Relaxed structures from a DFT study of Ga on Si's site at the stacking fault on (110) in WSi2 (I4/mmm)

They can include metastable forms and reference structures, such as a clean host or a free molecule. Learned potentials proposed many of the starting structures, and made any amorphous part.

A guest at one site (GaSi87W44), relaxed in r2SCAN:
132
Lattice="9.0289 0 0 4.4602 7.8503 0 -2.2572 0 24.9182" pbc="T T T"
Si 1.114 0.649 1.168
Si 5.628 0.649 1.168
W 3.372 1.963 1.168
W 7.886 1.963 1.168
Si 5.63 3.277 1.168
Si 10.145 3.277 1.168
Si 3.344 4.574 1.168
Si 7.858 4.574 1.168
W 5.602 5.888 1.168
W 10.116 5.888 1.168
Si 7.86 7.203 1.168
Si 12.375 7.203 1.168
W 0 0.002 3.438
W 4.514 0.002 3.437
Si 2.259 1.316 3.438
Si 6.774 1.316 3.438
Si 4.485 2.612 3.438
Si 9 2.612 3.438
W 2.23 3.927 3.438
W 6.745 3.926 3.437
Si 4.49 5.242 3.438
Si 9.004 5.242 3.438
Si 6.716 6.537 3.439
Si 11.23 6.537 3.439
Si 1.112 0.648 5.708
Si 5.625 0.649 5.708
W 3.373 1.964 5.709
W 7.886 1.965 5.71
Si 5.634 3.281 5.707
Si 10.149 3.281 5.707
Si 3.342 4.574 5.707
Si 7.856 4.574 5.708
W 5.603 5.889 5.709
W 10.117 5.891 5.708
Si 7.864 7.206 5.709
Si 12.378 7.206 5.709
W 0.002 0.001 7.976
W 4.514 0.001 7.98
Si 2.259 1.315 7.978
Si 6.774 1.313 7.98
Si 4.485 2.617 7.975
Si 9.002 2.614 7.976
W 2.231 3.93 7.971
W 6.746 3.929 7.98
Si 4.491 5.241 7.979
Si 9.006 5.239 7.977
Si 6.714 6.541 7.982
Si 11.23 6.542 7.978
W 3.369 1.985 10.208
W 7.888 1.961 10.219
Si 1.092 3.283 10.24
Si 5.604 3.283 10.243
Si 3.371 4.573 10.243
Si 7.893 4.564 10.241
W 5.6 5.891 10.238
W 10.126 5.887 10.227
Si 3.321 7.207 10.241
Si 7.834 7.203 10.244
Si 1.148 0.652 10.255
Si 5.651 0.65 10.255
Ga 3.405 0.64 12.477
Si 7.91 0.65 12.469
W 1.075 1.986 12.475
W 5.669 1.979 12.475
Si 3.344 3.277 12.465
Si 7.87 3.274 12.468
Si 5.634 4.566 12.47
Si 10.138 4.57 12.469
W 7.867 5.843 12.467
W 3.347 5.886 12.477
Si 5.578 7.206 12.479
Si 10.101 7.197 12.47
Si -0.001 1.311 14.735
Si 4.524 1.311 14.733
Si 2.227 2.604 14.725
Si 6.744 2.611 14.735
W 4.484 3.924 14.73
W 9.004 3.925 14.747
Si 2.231 5.234 14.738
Si 6.748 5.233 14.732
Si 4.457 6.535 14.738
Si 8.965 6.54 14.723
W 11.233 7.844 14.74
W 6.7 7.838 14.763
Si -1.146 0.643 17.006
Si 3.368 0.645 17.007
W 1.114 1.961 17.006
W 5.629 1.962 17.004
Si 3.374 3.276 17.001
Si 7.89 3.277 17.006
Si 1.082 4.569 17.004
Si 5.597 4.57 17.004
W 3.343 5.883 17.009
W 7.858 5.886 17.006
Si 5.602 7.2 17.003
Si 10.119 7.2 17.002
Si 0.002 1.314 19.274
Si 4.515 1.313 19.274
Si 2.227 2.609 19.274
Si 6.742 2.609 19.275
W 4.487 3.923 19.278
W 9.001 3.924 19.279
Si 2.231 5.238 19.274
Si 6.746 5.239 19.273
Si 4.457 6.534 19.275
Si 8.971 6.534 19.274
W 6.716 7.849 19.278
W 11.23 7.849 19.277
Si -1.144 0.648 21.544
Si 3.37 0.648 21.544
W 1.115 1.962 21.547
W 5.629 1.962 21.547
Si 3.373 3.276 21.545
Si 7.887 3.276 21.545
Si 1.086 4.573 21.545
Si 5.601 4.573 21.544
W 3.344 5.887 21.547
W 7.859 5.887 21.547
Si 5.603 7.201 21.545
Si 10.117 7.201 21.545
W 2.257 0 23.817
W 6.771 0 23.817
Si 0.001 1.314 23.815
Si 4.515 1.314 23.815
Si 2.228 2.611 23.815
Si 6.743 2.611 23.815
W 4.487 3.925 23.817
W 9.001 3.925 23.817
Si 2.231 5.239 23.816
Si 6.745 5.239 23.815
Si 4.458 6.536 23.815
Si 8.973 6.536 23.815

A guest at one site (GaSi87W44), relaxed in r2SCAN:
132
Lattice="9.0289 0 0 4.4602 7.8503 0 -2.2572 0 24.9182" pbc="T T T"
Si 1.114 0.648 1.168
Si 5.628 0.648 1.169
W 3.372 1.962 1.163
W 7.886 1.963 1.163
Si 5.631 3.276 1.168
Si 10.146 3.276 1.169
Si 3.344 4.573 1.169
Si 7.859 4.573 1.168
W 5.602 5.887 1.163
W 10.117 5.887 1.162
Si 7.861 7.202 1.169
Si 12.374 7.201 1.169
Si 2.257 1.313 3.441
Si 6.773 1.313 3.441
Si 4.486 2.61 3.436
Si 9.001 2.61 3.438
W 2.23 3.927 3.432
W 6.746 3.925 3.434
Si 4.488 5.24 3.441
Si 9.005 5.24 3.439
Si 6.716 6.536 3.439
Si 11.23 6.535 3.441
W 4.459 7.849 3.43
W 8.976 7.848 3.432
Si 1.113 0.647 5.708
Si 5.619 0.654 5.719
W 3.355 1.952 5.675
W 7.888 1.961 5.708
Si 5.639 3.281 5.707
Si 10.146 3.279 5.708
Si 3.344 4.561 5.72
Si 7.86 4.573 5.711
W 5.602 5.888 5.708
W 10.121 5.89 5.703
Si 7.863 7.202 5.709
Si 12.379 7.203 5.706
W 0.008 0.004 7.985
Si 2.282 1.323 7.978
Si 6.784 1.312 7.978
Ga 4.509 2.623 7.975
Si 9.005 2.614 7.979
W 2.198 3.946 7.987
W 6.78 3.946 7.989
Si 4.497 5.241 7.98
Si 9.007 5.238 7.979
Si 6.719 6.54 7.979
Si 11.234 6.538 7.978
W 8.977 7.808 7.987
Si 1.141 0.647 10.242
Si 5.649 0.651 10.233
W 7.889 1.959 10.245
Si 1.088 3.277 10.246
Si 5.602 3.282 10.246
Si 3.374 4.563 10.232
Si 7.893 4.57 10.241
W 5.599 5.891 10.248
Si 3.319 7.204 10.244
Si 7.83 7.205 10.242
W 3.355 1.953 10.283
W 10.122 5.889 10.251
Si 3.4 0.64 12.474
Si 7.911 0.645 12.47
W 1.106 1.963 12.489
W 5.632 1.962 12.483
Si 3.34 3.285 12.47
Si 7.86 3.279 12.469
Si 5.628 4.569 12.47
Si 10.142 4.569 12.47
W 3.344 5.888 12.483
W 7.858 5.884 12.479
Si 5.572 7.207 12.468
Si 10.09 7.208 12.466
W 2.257 0 14.73
W 6.77 0 14.733
Si 0.001 1.313 14.735
Si 4.516 1.313 14.734
Si 2.226 2.613 14.734
Si 6.741 2.613 14.734
W 4.486 3.926 14.732
W 9.001 3.927 14.734
Si 2.231 5.239 14.734
Si 6.746 5.237 14.733
Si 4.456 6.538 14.733
Si 8.972 6.537 14.733
Si -1.148 0.646 17.005
Si 3.367 0.647 17.004
W 1.114 1.962 17
W 5.628 1.963 17.001
Si 3.375 3.279 17.004
Si 7.889 3.279 17.005
Si 1.083 4.572 17.004
Si 5.597 4.572 17.004
W 3.344 5.888 17
W 7.858 5.888 17
Si 5.605 7.204 17.004
Si 10.119 7.204 17.004
W 2.256 0 19.272
W 6.771 0 19.272
Si 0.001 1.315 19.274
Si 4.516 1.315 19.274
Si 2.227 2.61 19.275
Si 6.741 2.61 19.274
W 4.486 3.925 19.272
W 9.001 3.925 19.272
Si 2.231 5.24 19.274
Si 6.746 5.24 19.274
Si 4.457 6.535 19.274
Si 8.971 6.536 19.274
Si -1.144 0.648 21.545
Si 3.37 0.648 21.545
W 1.115 1.963 21.542
W 5.629 1.962 21.542
Si 3.373 3.277 21.545
Si 7.887 3.277 21.545
Si 1.086 4.573 21.545
Si 5.601 4.574 21.545
W 3.345 5.888 21.542
W 7.859 5.888 21.542
Si 5.603 7.202 21.545
Si 10.117 7.202 21.545
W 2.257 0 23.812
W 6.771 0 23.812
Si 0.001 1.314 23.815
Si 4.515 1.314 23.816
Si 2.228 2.611 23.816
Si 6.743 2.611 23.816
W 4.487 3.925 23.811
W 9.002 3.925 23.812
Si 2.231 5.239 23.816
Si 6.746 5.239 23.816
Si 4.459 6.536 23.816
Si 8.973 6.536 23.815

A guest at one site (GaSi87W44), relaxed in r2SCAN:
132
Lattice="9.0289 0 0 4.4602 7.8503 0 -2.2572 0 24.9182" pbc="T T T"
Si 1.113 0.648 1.165
Si 5.628 0.648 1.168
W 3.373 1.963 1.162
W 7.885 1.965 1.16
Si 5.631 3.277 1.168
Si 10.143 3.277 1.171
Si 3.343 4.574 1.168
Si 7.857 4.573 1.17
W 5.604 5.885 1.16
W 10.115 5.887 1.159
Si 7.859 7.2 1.171
Si 12.373 7.2 1.171
Si 2.264 1.318 3.436
Si 6.772 1.315 3.439
Si 4.489 2.612 3.441
Si 9.001 2.6 3.45
W 2.229 3.927 3.434
W 6.748 3.927 3.428
Si 4.488 5.238 3.439
Si 9.003 5.24 3.436
Si 6.707 6.542 3.45
Si 11.231 6.536 3.44
W 4.442 7.84 3.401
W 8.975 7.848 3.434
Si 5.63 0.649 5.709
Ga 1.133 0.66 5.71
W 3.407 1.983 5.717
W 7.853 1.984 5.717
Si 5.635 3.279 5.709
Si 10.153 3.283 5.709
Si 3.346 4.574 5.709
Si 7.858 4.573 5.709
W 5.604 5.847 5.718
W 10.123 5.892 5.717
Si 7.87 7.206 5.709
Si 12.398 7.215 5.709
Si 2.265 1.315 7.982
Si 6.772 1.312 7.98
Si 4.489 2.615 7.979
Si 9.001 2.601 7.97
W 2.229 3.925 7.996
W 6.749 3.927 8.003
Si 4.489 5.236 7.981
Si 9.004 5.237 7.981
Si 6.707 6.543 7.97
Si 11.229 6.537 7.98
W 4.44 7.838 8.034
W 8.974 7.849 7.996
Si 1.146 0.645 10.247
Si 5.657 0.645 10.245
W 3.374 1.963 10.247
Si 1.085 3.279 10.239
Si 5.603 3.28 10.243
Si 3.374 4.57 10.244
Si 7.887 4.57 10.242
W 10.115 5.887 10.249
Si 3.312 7.205 10.239
Si 7.831 7.203 10.24
W 7.885 1.965 10.251
W 5.606 5.885 10.25
Si 3.4 0.644 12.469
Si 7.914 0.644 12.467
W 1.116 1.962 12.479
W 5.628 1.962 12.481
Si 3.345 3.28 12.469
Si 7.859 3.281 12.468
Si 5.63 4.569 12.469
Si 10.144 4.569 12.468
W 3.345 5.888 12.478
W 7.86 5.888 12.48
Si 5.575 7.205 12.468
Si 10.089 7.206 12.469
W 2.257 0 14.729
W 6.772 0 14.729
Si 0.002 1.313 14.732
Si 4.516 1.313 14.733
Si 2.227 2.613 14.733
Si 6.742 2.613 14.733
W 4.487 3.926 14.729
W 9.002 3.926 14.729
Si 2.232 5.238 14.733
Si 6.746 5.238 14.733
Si 4.457 6.538 14.733
Si 8.972 6.538 14.733
Si -1.147 0.647 17.004
Si 3.368 0.646 17.004
W 1.114 1.963 16.997
W 5.629 1.963 16.997
Si 3.376 3.279 17.004
Si 7.89 3.279 17.004
Si 1.083 4.572 17.004
Si 5.598 4.572 17.004
W 3.345 5.888 16.997
W 7.859 5.888 16.997
Si 5.606 7.204 17.003
Si 10.12 7.204 17.004
W 2.257 0 19.27
W 6.771 0 19.27
Si 0.002 1.315 19.274
Si 4.516 1.315 19.274
Si 2.227 2.61 19.274
Si 6.742 2.61 19.274
W 4.487 3.925 19.27
W 9.001 3.925 19.27
Si 2.232 5.24 19.274
Si 6.746 5.24 19.274
Si 4.457 6.535 19.274
Si 8.972 6.535 19.274
Si -1.144 0.648 21.545
Si 3.371 0.648 21.545
W 1.115 1.962 21.539
W 5.629 1.962 21.539
Si 3.373 3.277 21.545
Si 7.887 3.277 21.545
Si 1.086 4.573 21.545
Si 5.601 4.573 21.545
W 3.345 5.888 21.539
W 7.859 5.887 21.539
Si 5.603 7.202 21.545
Si 10.117 7.202 21.544
W 2.257 0 23.809
W 6.771 0 23.808
Si 0.001 1.314 23.816
Si 4.516 1.314 23.817
Si 2.229 2.611 23.815
Si 6.742 2.611 23.816
W 4.487 3.925 23.808
W 9.002 3.925 23.809
Si 2.231 5.24 23.817
Si 6.745 5.239 23.816
Si 4.458 6.535 23.816
Si 8.973 6.536 23.815

A guest at one site (GaSi87W44), relaxed in r2SCAN:
132
Lattice="9.0289 0 0 4.4602 7.8503 0 -2.2572 0 24.9182" pbc="T T T"
Ga 1.135 0.66 1.168
Si 5.632 0.651 1.168
W 3.407 1.982 1.17
W 7.853 1.984 1.17
Si 5.632 3.277 1.168
Si 10.15 3.281 1.168
Si 3.348 4.575 1.168
Si 7.861 4.575 1.168
W 5.605 5.847 1.17
W 10.124 5.891 1.17
Si 7.867 7.204 1.168
Si 12.394 7.212 1.168
Si 2.265 1.317 3.441
Si 6.772 1.314 3.439
Si 4.489 2.612 3.438
Si 9.002 2.599 3.428
W 2.229 3.926 3.45
Si 4.489 5.238 3.439
Si 9.004 5.239 3.441
Si 6.707 6.542 3.428
Si 11.231 6.535 3.439
W 6.749 3.927 3.456
W 4.442 7.839 3.484
W 8.975 7.848 3.45
Si 1.111 0.646 5.713
Si 5.626 0.645 5.71
W 3.374 1.962 5.725
W 7.886 1.964 5.727
Si 5.635 3.278 5.709
Si 10.146 3.278 5.706
Si 3.341 4.571 5.71
Si 7.855 4.571 5.708
W 5.604 5.885 5.727
W 10.115 5.886 5.728
Si 7.863 7.201 5.706
Si 12.376 7.202 5.707
W 4.514 -0.001 7.994
Si 2.26 1.312 7.98
Si 6.774 1.312 7.979
Si 4.485 2.612 7.98
Si 8.999 2.612 7.979
W 2.23 3.924 7.994
W 6.744 3.924 7.996
Si 4.49 5.237 7.979
Si 9.003 5.236 7.979
Si 6.715 6.537 7.979
Si 11.229 6.537 7.98
W 4.46 7.849 7.995
Si 1.142 0.645 10.243
Si 5.657 0.645 10.243
W 3.372 1.962 10.244
W 7.887 1.962 10.243
Si 1.087 3.279 10.243
Si 5.601 3.28 10.243
Si 3.372 4.571 10.243
Si 7.887 4.57 10.243
W 5.602 5.888 10.243
W 10.117 5.887 10.243
Si 3.317 7.205 10.244
Si 7.832 7.205 10.243
Si 3.399 0.645 12.47
Si 7.914 0.645 12.47
W 1.114 1.962 12.475
W 5.629 1.963 12.475
Si 3.344 3.28 12.469
Si 7.859 3.28 12.469
Si 5.629 4.57 12.47
Si 10.144 4.57 12.47
W 3.344 5.888 12.475
W 7.859 5.888 12.475
Si 5.574 7.205 12.469
Si 10.089 7.205 12.469
W 2.257 0.001 14.724
W 6.771 0.001 14.724
Si 0.002 1.313 14.733
Si 4.516 1.313 14.733
Si 2.227 2.613 14.733
Si 6.742 2.613 14.733
W 4.487 3.926 14.724
W 9.002 3.926 14.724
Si 2.232 5.238 14.733
Si 6.746 5.238 14.733
Si 4.457 6.538 14.733
Si 8.972 6.538 14.733
Si -1.147 0.647 17.005
Si 3.367 0.647 17.004
W 1.114 1.963 16.992
W 5.629 1.963 16.992
Si 3.376 3.279 17.004
Si 7.89 3.279 17.004
Si 1.083 4.572 17.005
Si 5.597 4.572 17.004
W 3.344 5.888 16.992
W 7.859 5.888 16.993
Si 5.606 7.204 17.004
Si 10.12 7.204 17.003
W 2.256 0.001 19.265
W 6.771 0 19.264
Si 0.002 1.315 19.274
Si 4.516 1.315 19.275
Si 2.228 2.611 19.273
Si 6.742 2.611 19.275
W 4.487 3.925 19.263
W 9.001 3.925 19.265
Si 2.232 5.241 19.275
Si 6.745 5.24 19.274
Si 4.457 6.535 19.275
Si 8.972 6.536 19.274
Si -1.144 0.648 21.541
Si 3.371 0.648 21.544
W 1.116 1.963 21.535
W 5.628 1.965 21.533
Si 3.374 3.277 21.545
Si 7.886 3.277 21.547
Si 1.086 4.574 21.544
Si 5.6 4.573 21.547
W 3.347 5.886 21.533
W 7.858 5.887 21.532
Si 5.602 7.201 21.547
Si 10.115 7.201 21.547
Si 0.006 1.317 23.813
Si 4.514 1.314 23.816
Si 2.232 2.613 23.817
Si 6.745 2.6 23.826
W 4.491 3.927 23.801
W 9 3.926 23.807
Si 2.23 5.238 23.816
Si 6.745 5.239 23.813
Si 4.451 6.543 23.826
Si 8.974 6.536 23.815
W 6.718 7.848 23.807
W 11.213 7.84 23.774

A guest at one site (GaSi87W44), relaxed in r2SCAN:
132
Lattice="9.0289 0 0 4.4602 7.8503 0 -2.2572 0 24.9182" pbc="T T T"
Si 1.115 0.648 1.168
Si 5.62 0.655 1.157
W 3.354 1.951 1.212
W 7.887 1.96 1.178
Si 5.635 3.279 1.17
Si 10.143 3.276 1.168
Si 3.346 4.562 1.157
Si 7.862 4.575 1.167
W 5.601 5.889 1.178
W 10.121 5.89 1.184
Si 7.86 7.2 1.168
Si 12.375 7.201 1.17
Si 2.257 1.313 3.437
Si 6.773 1.312 3.436
Si 4.485 2.609 3.443
Si 9 2.609 3.44
W 6.746 3.925 3.45
Si 4.488 5.239 3.436
Si 9.005 5.24 3.439
Si 6.715 6.535 3.44
Si 11.229 6.534 3.438
W 2.229 3.927 3.452
W 4.459 7.849 3.453
W 8.976 7.848 3.452
Si 1.111 0.646 5.71
Si 5.626 0.645 5.708
W 3.372 1.962 5.724
W 7.886 1.962 5.723
Si 5.634 3.278 5.709
Si 10.148 3.278 5.708
Si 3.341 4.571 5.708
Si 7.856 4.571 5.71
W 5.603 5.887 5.723
W 10.117 5.887 5.724
Si 7.864 7.203 5.708
Si 12.378 7.203 5.708
Si 2.259 1.312 7.98
Si 6.774 1.312 7.979
Si 4.485 2.612 7.979
Si 8.999 2.612 7.979
W 2.229 3.924 7.992
W 6.744 3.924 7.992
Si 4.489 5.237 7.98
Si 9.004 5.237 7.98
Si 6.715 6.537 7.979
Si 11.229 6.537 7.98
W 4.459 7.849 7.991
W 8.974 7.849 7.992
Si 1.142 0.645 10.244
Si 5.657 0.645 10.244
W 3.372 1.962 10.241
W 7.887 1.962 10.241
Si 1.087 3.28 10.243
Si 5.602 3.28 10.243
Si 3.372 4.57 10.244
Si 7.887 4.57 10.244
W 5.602 5.888 10.241
W 10.116 5.888 10.241
Si 3.317 7.205 10.243
Si 7.831 7.205 10.243
Si 3.399 0.645 12.47
Si 7.914 0.645 12.47
W 1.115 1.963 12.472
W 5.629 1.963 12.472
Si 3.344 3.28 12.469
Si 7.859 3.28 12.469
Si 5.629 4.571 12.47
Si 10.144 4.571 12.47
W 3.344 5.888 12.472
W 7.859 5.888 12.472
Si 5.574 7.205 12.469
Si 10.089 7.205 12.469
W 2.257 0.001 14.721
W 6.771 0.001 14.722
Si 0.002 1.313 14.733
Si 4.516 1.313 14.733
Si 2.227 2.613 14.734
Si 6.742 2.613 14.734
W 4.487 3.926 14.721
W 9.002 3.926 14.721
Si 2.232 5.238 14.733
Si 6.746 5.238 14.733
Si 4.457 6.538 14.734
Si 8.972 6.538 14.733
Si -1.147 0.647 17.004
Si 3.368 0.647 17.005
W 1.114 1.963 16.989
W 5.628 1.963 16.99
Si 3.376 3.279 17.004
Si 7.89 3.279 17.005
Si 1.083 4.572 17.005
Si 5.598 4.572 17.003
W 3.345 5.888 16.99
W 7.859 5.888 16.988
Si 5.606 7.205 17.005
Si 10.119 7.204 17.004
W 6.77 -0.001 19.26
Si -0.001 1.314 19.276
Si 4.515 1.313 19.276
Si 2.227 2.61 19.271
Si 6.742 2.61 19.274
W 4.488 3.926 19.263
W 9 3.928 19.261
Si 2.23 5.24 19.276
Si 6.747 5.241 19.274
Si 4.457 6.536 19.273
Si 8.972 6.535 19.276
W 6.719 7.848 19.261
Si -1.142 0.649 21.545
W 1.097 1.952 21.501
W 5.63 1.961 21.535
Si 3.378 3.28 21.542
Si 7.886 3.277 21.545
Si 5.605 4.576 21.546
W 3.344 5.889 21.535
W 7.863 5.89 21.529
Si 5.602 7.201 21.545
Si 10.117 7.202 21.542
Si 3.363 0.655 21.556
Si 1.089 4.563 21.556
W 6.779 0.004 23.816
Si 0.02 1.325 23.816
Si 4.522 1.317 23.816
Ga 2.25 2.623 23.815
Si 6.747 2.613 23.815
W 4.522 3.945 23.816
W 8.968 3.947 23.816
Si 2.237 5.243 23.816
Si 6.747 5.24 23.816
Si 4.463 6.538 23.815
Si 8.976 6.537 23.815
W 6.72 7.809 23.816
